Relaxed structures from a DFT study of these cases:
- H2 adsorbed on amorphous WO3 with 4.1 OH per nm² (a model of tungsten's native oxide), carrying the product of Mo(CO)6 → Mo(CO)5* + CO
- the reaction Mo(CO)5* + H2 → Mo(CO)5(H2) (which leaves the surface) on amorphous WO3 with 4.1 OH per nm² (a model of tungsten's native oxide), carrying the product of Mo(CO)6 → Mo(CO)5* + CO
- the reaction Mo(CO)5* + H2 → Mo(CO)4(H2)* + CO on amorphous WO3 with 4.1 OH per nm² (a model of tungsten's native oxide), carrying the product of Mo(CO)6 → Mo(CO)5* + CO

They can include metastable forms and reference structures, such as a clean host or a free molecule. Learned potentials proposed many of the starting structures, and made any amorphous part.

A slab (C5H6MoO80W24), relaxed in r2SCAN+rVV10 with the first 41 atoms held:
116
Lattice="13 0 0 -6.5 11.2583 0 0 0 30" pbc="T T F"
O 9.265 6.312 6
O 4.03 7.802 6.834
O 5.083 1.396 6.901
O 6.802 7.093 6.995
W 8.525 6.497 7.505
O 9.619 2.319 7.848
W 5.19 7.299 7.954
O -4.59 11.031 8.09
O 8.461 4.839 8.161
O -3.351 7.589 8.39
W 5.209 1.922 8.495
O -0.436 8.037 8.541
O 4.078 3.421 8.591
O 6.772 2.964 8.651
O 0 2.267 8.779
O 4.562 5.848 8.786
O 1.914 5.646 9.039
W 8.707 3.062 9.056
O 5.324 8.605 9.173
O 6.236 0.538 9.312
O -2.498 9.727 9.434
O 3.776 1.086 9.534
O 7.17 6.813 9.628
W -1.751 8.041 9.59
W 3.143 4.679 9.686
W -3.952 10.958 9.659
O -5.116 9.355 10.006
O -2.032 6.262 10.066
O 8.383 1.628 10.191
O 9.856 3.882 10.182
O 2.038 3.284 10.321
W 0.402 2.379 10.408
O 1.269 0.734 10.642
W 6.707 8.163 10.662
O -0.513 4.042 10.75
W 7.045 0.512 11.014
O 11.819 1.503 11.228
O 2.555 7.682 11.188
O 1.342 10.29 11.179
O 3.686 5.254 11.291
O -0.996 8.367 11.286
O 5.688 9.835 11.315
W -1.931 4.934 11.451
O 5.276 7.298 11.643
O 5.371 0.179 11.738
O -3.506 10.402 11.781
O 9.235 5.726 12.02
O 7.751 7.885 12.194
W 5.129 11.235 12.227
O -1.01 6.11 12.441
W 3.576 7.041 12.371
O 7.244 1.653 12.515
O 3.255 1.699 12.618
O 3.478 10.967 12.721
O 10.629 3.737 12.774
W 3.889 0.155 12.938
O 0.638 2.821 12.851
W -0.721 8.163 13.181
W 8.741 6.796 13.354
O -2.72 7.686 13.422
O 0.992 8.682 13.368
O 2.376 6.006 13.47
O 3.575 8.45 13.578
O -1.394 9.698 13.661
O 6.131 11.201 13.676
O 7.257 5.869 14.046
O 4.662 5.845 14.101
O 5.306 0.925 14.242
W 6.799 1.903 14.335
O 8.625 2.898 14.338
O 7.935 0.001 14.441
O 6.082 3.489 14.353
W 0.729 3.248 14.532
W 2.402 9.775 14.46
O -3.744 10.928 14.511
O 9.695 5.459 14.641
O 10.948 1.767 14.657
O 2.61 3.508 14.676
W 10.158 3.71 14.7
O -0.895 4.073 14.772
O -0.586 7.167 14.831
O 8.185 8.215 14.828
H -1.387 6.655 15.022
W 3.101 5.302 15.105
O 3.971 10.465 15.346
O 0.443 1.769 15.483
W 6.101 5.476 15.475
H 0.499 5.774 15.46
O 1.126 5.026 15.563
W -4.672 9.812 15.588
W 11.762 0.508 15.657
O 1.808 8.998 15.869
O 6.719 10.476 16.12
O 7.101 1.83 16.217
O 4.458 4.673 16.188
O 2.891 6.751 16.192
H 2.294 7.545 16.227
O 6.104 6.967 16.281
O 10.167 3.504 16.543
O 7.191 4.517 16.618
H 7.241 1.011 16.714
H 7.283 3.539 16.664
O -3.728 9.618 17.018
H 10.545 2.783 17.083
O 11.36 1.067 17.222
O 2.936 2.344 17.455
O 0.03 10.797 17.753
C 3.149 1.297 17.873
C -1.075 10.758 18.081
Mo -2.973 10.764 18.777
C -4.876 10.833 19.581
C -2.584 9.036 19.83
O -5.905 10.92 20.068
C 4.174 0.533 20.322
O -2.339 8.121 20.467
O 4.557 1.141 21.221

A slab (C5H8MoO80W24), relaxed in r2SCAN+rVV10 with the first 41 atoms held:
118
Lattice="13 0 0 -6.5 11.2583 0 0 0 30" pbc="T T F"
O 9.265 6.312 6
O 4.03 7.802 6.834
O 5.083 1.396 6.901
O 6.802 7.093 6.995
W 8.525 6.497 7.505
O 9.619 2.319 7.848
W 5.19 7.299 7.954
O -4.59 11.031 8.09
O 8.461 4.839 8.161
O -3.351 7.589 8.39
W 5.209 1.922 8.495
O -0.436 8.037 8.541
O 4.078 3.421 8.591
O 6.772 2.964 8.651
O 0 2.267 8.779
O 4.562 5.848 8.786
O 1.914 5.646 9.039
W 8.707 3.062 9.056
O 5.324 8.605 9.173
O 6.236 0.538 9.312
O -2.498 9.727 9.434
O 3.776 1.086 9.534
O 7.17 6.813 9.628
W -1.751 8.041 9.59
W 3.143 4.679 9.686
W -3.952 10.958 9.659
O -5.116 9.355 10.006
O -2.032 6.262 10.066
O 8.383 1.628 10.191
O 9.856 3.882 10.182
O 2.038 3.284 10.321
W 0.402 2.379 10.408
O 1.269 0.734 10.642
W 6.707 8.163 10.662
O -0.513 4.042 10.75
W 7.045 0.512 11.014
O 11.819 1.503 11.228
O 2.555 7.682 11.188
O 1.342 10.29 11.179
O 3.686 5.254 11.291
O -0.996 8.367 11.286
O 5.682 9.841 11.305
W -1.928 4.937 11.444
O 5.265 7.31 11.644
O 5.385 0.155 11.754
O -3.496 10.383 11.789
O 9.229 5.706 12.011
O 7.751 7.868 12.183
W 5.134 11.238 12.226
O -1.006 6.11 12.429
W 3.571 7.048 12.383
O 7.251 1.667 12.511
O 3.258 1.677 12.594
O 3.477 10.985 12.72
O 0.582 2.717 12.813
O 10.642 3.731 12.773
W 3.892 0.142 12.944
W -0.698 8.191 13.173
W 8.763 6.792 13.342
O 1.015 8.805 13.299
O -2.717 7.694 13.367
O 2.315 6.074 13.516
O 3.585 8.475 13.565
O -1.39 9.69 13.733
O 6.143 11.177 13.67
O 4.621 5.867 14.096
O 7.257 5.893 14.06
O 5.308 0.951 14.232
W 6.801 1.925 14.33
O 6.104 3.52 14.329
O 8.664 2.895 14.388
O 2.575 3.578 14.404
W 2.381 9.81 14.409
O 7.946 0.057 14.452
W 0.729 3.201 14.484
O -3.723 10.939 14.53
O 11.047 1.815 14.639
O 9.704 5.453 14.616
W 10.2 3.716 14.687
O -0.789 4.205 14.706
H -0.765 6.235 14.748
O -0.491 7.169 14.727
O 8.175 8.246 14.784
W 3.031 5.301 15.107
O 3.976 10.505 15.327
W 6.061 5.512 15.442
O 0.512 1.736 15.464
W 11.79 0.496 15.646
W -4.65 9.806 15.594
O 1.806 9.031 15.828
O 1.297 4.651 15.972
O 4.402 4.668 16.148
O 6.74 10.477 16.135
O 7.053 1.855 16.222
O 2.746 6.747 16.174
H 2.202 7.585 16.156
O 6.05 6.998 16.26
H 0.675 5.239 16.428
O 10.301 3.548 16.53
O 7.105 4.544 16.625
H 7.165 1.033 16.719
H 7.176 3.565 16.679
O -3.679 9.49 16.986
H 10.656 2.809 17.062
O 11.395 1.081 17.205
O -0.833 6.265 17.368
C -1.431 7.2 17.685
O 0.03 10.683 17.667
C -0.848 10.004 17.971
Mo -2.334 8.771 18.596
H 6.337 8.779 18.584
H 6.551 9.372 18.978
C -3.792 7.451 19.241
O 8.457 6.682 19.62
C -3.071 10.241 19.842
C -1.2 8.237 20.109
O -3.411 11.014 20.611
O -0.532 7.929 20.993

A slab (C5H6MoO80W24), relaxed in r2SCAN+rVV10 with the first 41 atoms held:
116
Lattice="13 0 0 -6.5 11.2583 0 0 0 30" pbc="T T F"
O 9.265 6.312 6
O 4.03 7.802 6.834
O 5.082 1.396 6.901
O 6.802 7.093 6.996
W 8.525 6.497 7.505
O 9.619 2.319 7.848
W 5.19 7.299 7.954
O -4.59 11.031 8.09
O 8.461 4.839 8.161
O -3.351 7.589 8.39
W 5.209 1.922 8.495
O -0.436 8.037 8.542
O 4.078 3.421 8.591
O 6.772 2.964 8.651
O 0 2.267 8.779
O 4.562 5.848 8.786
O 1.914 5.646 9.039
W 8.707 3.062 9.056
O 5.324 8.605 9.173
O 6.236 0.538 9.312
O -2.498 9.728 9.434
O 3.776 1.086 9.534
O 7.17 6.813 9.628
W -1.751 8.041 9.59
W 3.144 4.679 9.686
W -3.952 10.958 9.659
O -5.116 9.355 10.006
O -2.032 6.262 10.066
O 8.383 1.628 10.191
O 9.856 3.882 10.182
O 2.038 3.284 10.321
W 0.402 2.379 10.408
O 1.269 0.734 10.642
W 6.707 8.163 10.662
O -0.513 4.042 10.75
W 7.045 0.512 11.014
O 11.819 1.503 11.228
O 2.555 7.682 11.188
O 1.342 10.29 11.179
O 3.686 5.254 11.292
O -0.996 8.367 11.286
O 5.683 9.842 11.305
W -1.927 4.937 11.444
O 5.265 7.311 11.645
O 5.385 0.154 11.754
O -3.497 10.384 11.788
O 9.229 5.707 12.012
O 7.752 7.868 12.183
W 5.136 11.238 12.227
O -1.006 6.109 12.429
W 3.571 7.048 12.383
O 7.251 1.666 12.511
O 3.26 1.68 12.589
O 3.478 10.986 12.717
O 0.581 2.715 12.816
O 10.642 3.731 12.773
W 3.892 0.145 12.943
W -0.7 8.191 13.173
W 8.762 6.792 13.342
O 1.013 8.805 13.299
O -2.716 7.693 13.369
O 2.314 6.074 13.516
O 3.583 8.474 13.566
O -1.393 9.691 13.732
O 6.144 11.172 13.674
O 4.619 5.865 14.095
O 7.257 5.893 14.059
O 5.307 0.951 14.231
W 6.8 1.924 14.33
O 6.103 3.519 14.328
O 8.664 2.894 14.386
O 2.573 3.576 14.406
W 2.379 9.808 14.411
O 7.945 0.056 14.453
W 0.727 3.199 14.487
O -3.731 10.946 14.524
O 11.046 1.813 14.637
O 9.703 5.452 14.617
W 10.198 3.716 14.687
O -0.79 4.203 14.708
O -0.491 7.17 14.729
H -0.769 6.238 14.75
O 8.175 8.249 14.784
W 3.03 5.3 15.107
O 3.973 10.504 15.327
W 6.06 5.512 15.441
O 0.511 1.734 15.466
W 11.787 0.495 15.647
W -4.654 9.812 15.59
O 1.803 9.028 15.828
O 1.294 4.651 15.973
O 4.401 4.667 16.147
O 6.735 10.474 16.144
O 7.053 1.856 16.222
O 2.747 6.746 16.175
H 2.201 7.582 16.157
O 6.048 6.999 16.256
H 0.672 5.239 16.428
O 10.298 3.545 16.53
O 7.105 4.546 16.624
H 7.17 1.033 16.717
H 7.176 3.567 16.678
O -3.676 9.504 16.979
H 10.653 2.805 17.06
O 11.389 1.082 17.204
O -0.869 6.266 17.371
C -1.457 7.206 17.689
O 0.055 10.676 17.655
C -0.829 10.004 17.956
Mo -2.331 8.799 18.593
C -3.827 7.535 19.264
O 8.388 6.809 19.66
C -3.02 10.307 19.821
C -1.201 8.26 20.107
O -3.326 11.102 20.58
O -0.535 7.945 20.991

A slab (C4H8MoO79W24), relaxed in r2SCAN+rVV10 with the first 41 atoms held:
116
Lattice="13 0 0 -6.5 11.2583 0 0 0 30" pbc="T T F"
O 9.265 6.312 6
O 4.03 7.802 6.834
O 5.082 1.396 6.901
O 6.802 7.093 6.996
W 8.525 6.497 7.505
O 9.619 2.319 7.848
W 5.19 7.299 7.954
O -4.59 11.031 8.09
O 8.461 4.839 8.161
O -3.351 7.589 8.39
W 5.209 1.922 8.495
O -0.436 8.037 8.542
O 4.078 3.421 8.591
O 6.772 2.964 8.651
O 0 2.267 8.779
O 4.562 5.848 8.786
O 1.914 5.646 9.039
W 8.707 3.062 9.056
O 5.324 8.605 9.173
O 6.236 0.538 9.312
O -2.498 9.728 9.434
O 3.776 1.086 9.534
O 7.17 6.813 9.628
W -1.751 8.041 9.59
W 3.144 4.679 9.686
W -3.952 10.958 9.659
O -5.116 9.355 10.006
O -2.032 6.262 10.066
O 8.383 1.628 10.191
O 9.856 3.882 10.182
O 2.038 3.284 10.321
W 0.402 2.379 10.408
O 1.269 0.734 10.642
W 6.707 8.163 10.662
O -0.513 4.042 10.75
W 7.045 0.512 11.014
O 11.819 1.503 11.228
O 2.555 7.682 11.188
O 1.342 10.29 11.179
O 3.686 5.254 11.292
O -0.996 8.367 11.286
O 5.685 9.842 11.307
W -1.927 4.936 11.445
O 5.266 7.311 11.645
O 5.384 0.157 11.752
O -3.497 10.384 11.788
O 9.228 5.706 12.01
O 7.752 7.868 12.182
W 5.138 11.239 12.229
O -1.006 6.11 12.43
W 3.571 7.048 12.383
O 7.251 1.665 12.512
O 3.259 1.68 12.592
O 3.48 10.985 12.719
O 0.581 2.722 12.82
O 10.641 3.732 12.774
W 3.892 0.145 12.943
W -0.699 8.193 13.173
W 8.762 6.79 13.34
O 1.014 8.807 13.299
O -2.718 7.693 13.37
O 2.316 6.074 13.517
O 3.585 8.474 13.565
O -1.394 9.693 13.728
O 6.145 11.175 13.676
O 4.621 5.864 14.096
O 7.257 5.892 14.059
O 5.307 0.949 14.231
W 6.802 1.921 14.332
O 6.104 3.516 14.334
O 8.663 2.893 14.388
O 2.574 3.576 14.414
W 2.38 9.807 14.41
O 7.948 0.057 14.453
W 0.726 3.205 14.491
O -3.729 10.943 14.526
O 11.043 1.812 14.64
O 9.701 5.454 14.617
W 10.197 3.718 14.689
O -0.796 4.202 14.712
O -0.492 7.178 14.727
H -0.783 6.251 14.776
O 8.168 8.252 14.779
W 3.03 5.302 15.109
O 3.977 10.501 15.328
W 6.061 5.511 15.441
O 0.509 1.739 15.47
W 11.787 0.495 15.647
W -4.651 9.808 15.591
O 1.804 9.029 15.827
O 1.289 4.667 15.966
O 6.744 10.478 16.147
O 7.052 1.847 16.225
O 4.402 4.668 16.15
O 2.756 6.751 16.177
H 2.199 7.578 16.167
O 6.051 6.997 16.258
H 0.668 5.26 16.423
O 10.294 3.546 16.532
O 7.106 4.543 16.625
H 7.185 1.022 16.712
H 7.181 3.565 16.678
O -3.668 9.488 16.978
H 10.652 2.809 17.064
O 11.392 1.078 17.207
O -0.723 6.328 17.364
C -1.335 7.251 17.717
O 0.091 10.644 17.672
C -0.807 9.98 17.957
Mo -2.294 8.737 18.542
C -3.676 7.331 19.146
H -2.932 10.435 19.404
O 8.638 6.487 19.494
H -3.489 9.925 19.635
C -1.224 8.306 20.119
O -0.59 8.049 21.047

A slab (C5H8MoO80W24), relaxed in r2SCAN+rVV10 with the first 41 atoms held:
118
Lattice="13 0 0 -6.5 11.2583 0 0 0 30" pbc="T T F"
O 9.265 6.312 6
O 4.03 7.802 6.834
O 5.083 1.396 6.901
O 6.802 7.093 6.995
W 8.525 6.497 7.505
O 9.619 2.319 7.848
W 5.19 7.299 7.954
O -4.59 11.031 8.09
O 8.461 4.839 8.161
O -3.351 7.589 8.39
W 5.209 1.922 8.495
O -0.436 8.037 8.541
O 4.078 3.421 8.591
O 6.772 2.964 8.651
O 0 2.267 8.779
O 4.562 5.848 8.786
O 1.914 5.646 9.039
W 8.707 3.062 9.056
O 5.324 8.605 9.173
O 6.236 0.538 9.312
O -2.498 9.727 9.434
O 3.776 1.086 9.534
O 7.17 6.813 9.628
W -1.751 8.041 9.59
W 3.143 4.679 9.686
W -3.952 10.958 9.659
O -5.116 9.355 10.006
O -2.032 6.262 10.066
O 8.383 1.628 10.191
O 9.856 3.882 10.182
O 2.038 3.284 10.321
W 0.402 2.379 10.408
O 1.269 0.734 10.642
W 6.707 8.163 10.662
O -0.513 4.042 10.75
W 7.045 0.512 11.014
O 11.819 1.503 11.228
O 2.555 7.682 11.188
O 1.342 10.29 11.179
O 3.686 5.254 11.291
O -0.996 8.367 11.286
O 5.687 9.834 11.316
W -1.931 4.936 11.451
O 5.277 7.298 11.643
O 5.37 0.179 11.737
O -3.506 10.402 11.779
O 9.236 5.729 12.018
O 7.753 7.888 12.195
W 5.128 11.235 12.227
O -1.009 6.109 12.443
W 3.576 7.041 12.37
O 7.241 1.652 12.515
O 3.255 1.701 12.614
O 3.476 10.966 12.722
O 10.628 3.735 12.772
W 3.888 0.158 12.935
O 0.638 2.822 12.857
W -0.722 8.163 13.182
W 8.74 6.796 13.355
O -2.718 7.681 13.432
O 0.991 8.682 13.364
O 2.374 6.005 13.469
O 3.574 8.449 13.578
O -1.397 9.697 13.658
O 6.13 11.203 13.676
O 7.249 5.874 14.041
O 4.658 5.844 14.1
O 5.301 0.925 14.241
W 6.796 1.902 14.336
O 8.624 2.886 14.337
O 7.931 -0.001 14.443
O 6.082 3.489 14.355
W 0.725 3.248 14.538
W 2.4 9.774 14.46
O -3.75 10.93 14.505
O 9.681 5.448 14.632
O 10.946 1.765 14.659
O 2.606 3.505 14.689
W 10.155 3.704 14.696
O -0.901 4.07 14.777
O -0.576 7.178 14.839
O 8.189 8.213 14.835
W 3.097 5.302 15.105
H -1.391 6.709 15.075
O 3.969 10.463 15.347
H 0.492 5.782 15.441
O 0.439 1.768 15.49
W 6.098 5.479 15.473
O 1.12 5.034 15.553
W -4.674 9.814 15.586
W 11.759 0.506 15.661
O 1.807 8.994 15.867
O 6.716 10.473 16.119
O 7.095 1.829 16.219
O 4.457 4.674 16.188
O 2.889 6.748 16.195
H 2.292 7.544 16.227
O 6.1 6.969 16.278
O 10.158 3.511 16.544
O 7.194 4.523 16.614
H 7.252 1.01 16.711
H 7.288 3.546 16.661
O -3.725 9.636 17.016
H 10.54 2.796 17.086
O 11.355 1.064 17.225
H -2.856 6.463 17.17
H -2.637 7.172 17.226
O 2.976 2.323 17.479
O 0.064 10.778 17.744
C 3.189 1.276 17.896
C -1.04 10.733 18.074
Mo -2.933 10.732 18.783
C -4.822 10.802 19.621
C -2.541 8.988 19.806
O -5.84 10.884 20.129
C 4.238 0.478 20.334
O -2.293 8.066 20.431
O 4.637 1.069 21.237

A slab (C5H8MoO80W24), relaxed in r2SCAN+rVV10 with the first 41 atoms held:
118
Lattice="13 0 0 -6.5 11.2583 0 0 0 30" pbc="T T F"
O 9.265 6.312 6
O 4.03 7.802 6.834
O 5.083 1.396 6.901
O 6.802 7.093 6.995
W 8.525 6.497 7.505
O 9.619 2.319 7.848
W 5.19 7.299 7.954
O -4.59 11.031 8.09
O 8.461 4.839 8.161
O -3.351 7.589 8.39
W 5.209 1.922 8.495
O -0.436 8.037 8.541
O 4.078 3.421 8.591
O 6.772 2.964 8.651
O 0 2.267 8.779
O 4.562 5.848 8.786
O 1.914 5.646 9.039
W 8.707 3.062 9.056
O 5.324 8.605 9.173
O 6.236 0.538 9.312
O -2.498 9.727 9.434
O 3.776 1.086 9.534
O 7.17 6.813 9.628
W -1.751 8.041 9.59
W 3.143 4.679 9.686
W -3.952 10.958 9.659
O -5.116 9.355 10.006
O -2.032 6.262 10.066
O 8.383 1.628 10.191
O 9.856 3.882 10.182
O 2.038 3.284 10.321
W 0.402 2.379 10.408
O 1.269 0.734 10.642
W 6.707 8.163 10.662
O -0.513 4.042 10.75
W 7.045 0.512 11.014
O 11.819 1.503 11.228
O 2.555 7.682 11.188
O 1.342 10.29 11.179
O 3.686 5.254 11.291
O -0.996 8.367 11.286
O 5.687 9.834 11.316
W -1.931 4.936 11.451
O 5.277 7.298 11.643
O 5.37 0.179 11.737
O -3.507 10.402 11.78
O 9.237 5.73 12.018
O 7.753 7.887 12.195
W 5.128 11.235 12.227
O -1.009 6.109 12.443
W 3.577 7.041 12.37
O 7.241 1.651 12.515
O 3.255 1.701 12.615
O 3.476 10.966 12.722
O 10.628 3.735 12.772
W 3.888 0.157 12.936
O 0.639 2.822 12.858
W -0.722 8.163 13.182
W 8.74 6.796 13.356
O -2.718 7.68 13.434
O 0.991 8.681 13.363
O 2.375 6.004 13.47
O 3.575 8.449 13.577
O -1.397 9.697 13.658
O 6.13 11.202 13.676
O 7.249 5.874 14.041
O 4.659 5.844 14.101
O 5.301 0.924 14.241
W 6.796 1.902 14.336
O 8.624 2.884 14.336
O 6.082 3.489 14.354
O 1.43 11.257 14.444
W 0.725 3.248 14.539
W 2.401 9.774 14.459
O -3.751 10.929 14.505
O 9.68 5.446 14.631
O 10.946 1.764 14.658
O 2.606 3.504 14.693
W 10.155 3.703 14.696
O -0.901 4.069 14.777
O -0.574 7.179 14.84
O 8.19 8.212 14.835
W 3.098 5.302 15.106
H -1.391 6.715 15.082
O 3.969 10.463 15.347
H 0.491 5.783 15.438
O 0.438 1.768 15.491
W 6.098 5.478 15.474
O 1.119 5.035 15.552
W -4.674 9.814 15.586
W 11.759 0.506 15.661
O 1.809 8.991 15.865
O 6.715 10.473 16.119
O 7.096 1.83 16.219
O 4.458 4.674 16.188
O 2.89 6.746 16.198
H 2.293 7.542 16.226
O 6.102 6.968 16.28
O 10.158 3.51 16.543
O 7.195 4.521 16.614
H 7.255 1.01 16.708
H 7.288 3.544 16.66
O -3.726 9.636 17.016
H 10.539 2.794 17.085
H -2.82 6.447 17.146
O 11.354 1.064 17.225
H -2.606 7.16 17.184
O 3.017 2.296 17.493
O 0.097 10.755 17.703
C 3.233 1.251 17.913
C -1.005 10.701 18.04
Mo -2.884 10.698 18.781
C -4.749 10.783 19.67
C -2.489 8.933 19.766
O -5.746 10.876 20.217
C 4.336 0.41 20.332
O -2.237 7.992 20.362
O 4.762 0.985 21.233

A slab (C5H6MoO80W24), relaxed in r2SCAN+rVV10 with the first 41 atoms held:
116
Lattice="13 0 0 -6.5 11.2583 0 0 0 30" pbc="T T F"
O 9.265 6.312 6
O 4.03 7.802 6.834
O 5.083 1.396 6.901
O 6.802 7.093 6.995
W 8.525 6.497 7.505
O 9.619 2.319 7.848
W 5.19 7.299 7.954
O -4.59 11.031 8.09
O 8.461 4.839 8.161
O -3.351 7.589 8.39
W 5.209 1.922 8.495
O -0.436 8.037 8.541
O 4.078 3.421 8.591
O 6.772 2.964 8.651
O 0 2.267 8.779
O 4.562 5.848 8.786
O 1.914 5.646 9.039
W 8.707 3.062 9.056
O 5.324 8.605 9.173
O 6.236 0.538 9.312
O -2.498 9.727 9.434
O 3.776 1.086 9.534
O 7.17 6.813 9.628
W -1.751 8.041 9.59
W 3.143 4.679 9.686
W -3.952 10.958 9.659
O -5.116 9.355 10.006
O -2.032 6.262 10.066
O 8.383 1.628 10.191
O 9.856 3.882 10.182
O 2.038 3.284 10.321
W 0.402 2.379 10.408
O 1.269 0.734 10.642
W 6.707 8.163 10.662
O -0.513 4.042 10.75
W 7.045 0.512 11.014
O 11.819 1.503 11.228
O 2.555 7.682 11.188
O 1.342 10.29 11.179
O 3.686 5.254 11.291
O -0.996 8.367 11.286
O 5.687 9.835 11.315
W -1.931 4.934 11.451
O 5.276 7.298 11.643
O 5.371 0.179 11.738
O -3.506 10.402 11.78
O 9.235 5.726 12.02
O 7.751 7.885 12.194
W 5.13 11.236 12.227
O -1.009 6.109 12.442
W 3.576 7.041 12.37
O 7.244 1.652 12.515
O 3.256 1.7 12.615
O 3.478 10.966 12.721
O 0.639 2.818 12.847
O 10.628 3.735 12.772
W 3.889 0.156 12.937
W -0.721 8.164 13.181
W 8.741 6.796 13.355
O -2.72 7.685 13.423
O 0.992 8.682 13.367
O 2.376 6.006 13.469
O 3.576 8.45 13.577
O -1.394 9.697 13.661
O 6.133 11.2 13.676
O 7.256 5.868 14.046
O 4.662 5.843 14.101
O 5.304 0.925 14.241
W 6.799 1.901 14.336
O 8.625 2.896 14.337
O 7.934 0 14.443
O 6.083 3.487 14.356
W 0.729 3.247 14.528
W 2.404 9.775 14.459
O -3.747 10.929 14.507
O 9.694 5.458 14.64
O 10.948 1.767 14.656
O 2.609 3.506 14.676
W 10.158 3.709 14.698
O -0.895 4.072 14.768
O -0.584 7.169 14.833
O 8.186 8.214 14.829
H -1.387 6.66 15.026
W 3.1 5.301 15.105
O 3.972 10.465 15.346
O 0.443 1.769 15.481
W 6.1 5.475 15.475
H 0.498 5.774 15.454
O 1.125 5.026 15.559
W -4.674 9.813 15.585
W 11.762 0.508 15.658
O 1.813 8.994 15.867
O 6.719 10.477 16.12
O 7.103 1.826 16.218
O 4.457 4.671 16.188
O 2.89 6.748 16.193
H 2.296 7.546 16.223
O 6.102 6.965 16.281
O 10.167 3.504 16.541
O 7.191 4.517 16.619
H 7.258 1.005 16.706
H 7.285 3.539 16.665
O -3.727 9.625 17.014
H 10.543 2.783 17.081
O 11.359 1.068 17.222
O 2.995 2.283 17.441
O 0.044 10.746 17.706
C 3.201 1.249 17.893
C -1.051 10.705 18.065
Mo -2.939 10.709 18.788
C -4.838 10.792 19.601
C -2.571 8.933 19.768
O -5.868 10.884 20.084
O -2.34 7.976 20.346
C 4.229 0.43 20.36
O 4.619 1.005 21.277

A slab (C5H8MoO80W24), relaxed in r2SCAN+rVV10 with the first 41 atoms held:
118
Lattice="13 0 0 -6.5 11.2583 0 0 0 30" pbc="T T F"
O 9.265 6.312 6
O 4.03 7.802 6.834
O 5.083 1.396 6.901
O 6.802 7.093 6.995
W 8.525 6.497 7.505
O 9.619 2.319 7.848
W 5.19 7.299 7.954
O -4.59 11.031 8.09
O 8.461 4.839 8.161
O -3.351 7.589 8.39
W 5.209 1.922 8.495
O -0.436 8.037 8.541
O 4.078 3.421 8.591
O 6.772 2.964 8.651
O 0 2.267 8.779
O 4.562 5.848 8.786
O 1.914 5.646 9.039
W 8.707 3.062 9.056
O 5.324 8.605 9.173
O 6.236 0.538 9.312
O -2.498 9.727 9.434
O 3.776 1.086 9.534
O 7.17 6.813 9.628
W -1.751 8.041 9.59
W 3.143 4.679 9.686
W -3.952 10.958 9.659
O -5.116 9.355 10.006
O -2.032 6.262 10.066
O 8.383 1.628 10.191
O 9.856 3.882 10.182
O 2.038 3.284 10.321
W 0.402 2.379 10.408
O 1.269 0.734 10.642
W 6.707 8.163 10.662
O -0.513 4.042 10.75
W 7.045 0.512 11.014
O 11.819 1.503 11.228
O 2.555 7.682 11.188
O 1.342 10.29 11.179
O 3.686 5.254 11.291
O -0.996 8.367 11.286
O 5.687 9.834 11.316
W -1.931 4.936 11.451
O 5.276 7.298 11.643
O 5.37 0.179 11.737
O -3.506 10.402 11.78
O 9.236 5.729 12.018
O 7.753 7.888 12.195
W 5.127 11.235 12.227
O -1.009 6.109 12.443
W 3.576 7.041 12.37
O 7.242 1.652 12.515
O 3.254 1.7 12.616
O 3.476 10.967 12.722
O 10.628 3.735 12.772
W 3.888 0.157 12.936
O 0.638 2.822 12.857
W -0.722 8.163 13.182
W 8.741 6.796 13.355
O -2.718 7.681 13.432
O 0.992 8.682 13.364
O 2.375 6.005 13.47
O 3.575 8.45 13.577
O -1.396 9.698 13.658
O 6.129 11.203 13.676
O 7.249 5.874 14.041
O 4.659 5.844 14.101
O 5.302 0.925 14.241
W 6.796 1.902 14.336
O 8.624 2.887 14.337
O 6.082 3.489 14.354
O 1.431 11.257 14.444
W 0.726 3.248 14.537
W 2.401 9.774 14.459
O -3.749 10.928 14.506
O 9.682 5.448 14.631
O 10.946 1.766 14.66
O 2.607 3.505 14.689
W 10.156 3.705 14.696
O -0.9 4.07 14.776
O -0.577 7.18 14.839
O 8.19 8.213 14.835
W 3.098 5.302 15.106
H -1.392 6.712 15.078
O 3.969 10.464 15.347
H 0.492 5.78 15.445
O 0.439 1.768 15.489
W 6.099 5.479 15.474
O 1.121 5.032 15.555
W -4.674 9.813 15.587
W 11.759 0.506 15.661
O 1.808 8.993 15.866
O 6.716 10.473 16.118
O 7.097 1.83 16.218
O 4.458 4.674 16.188
O 2.89 6.748 16.196
H 2.293 7.544 16.226
O 6.102 6.969 16.279
O 10.16 3.513 16.544
O 7.195 4.522 16.614
H 7.252 1.009 16.709
H 7.288 3.544 16.661
O -3.726 9.633 17.017
H 10.542 2.799 17.087
O 11.356 1.063 17.225
H -2.81 6.425 17.157
H -2.591 7.136 17.206
O 2.969 2.318 17.481
O 0.063 10.765 17.717
C 3.188 1.273 17.9
C -1.039 10.726 18.057
Mo -2.925 10.729 18.783
C -4.808 10.794 19.634
C -2.527 8.982 19.798
O -5.821 10.872 20.153
C 4.259 0.47 20.332
O -2.277 8.055 20.416
O 4.663 1.062 21.232
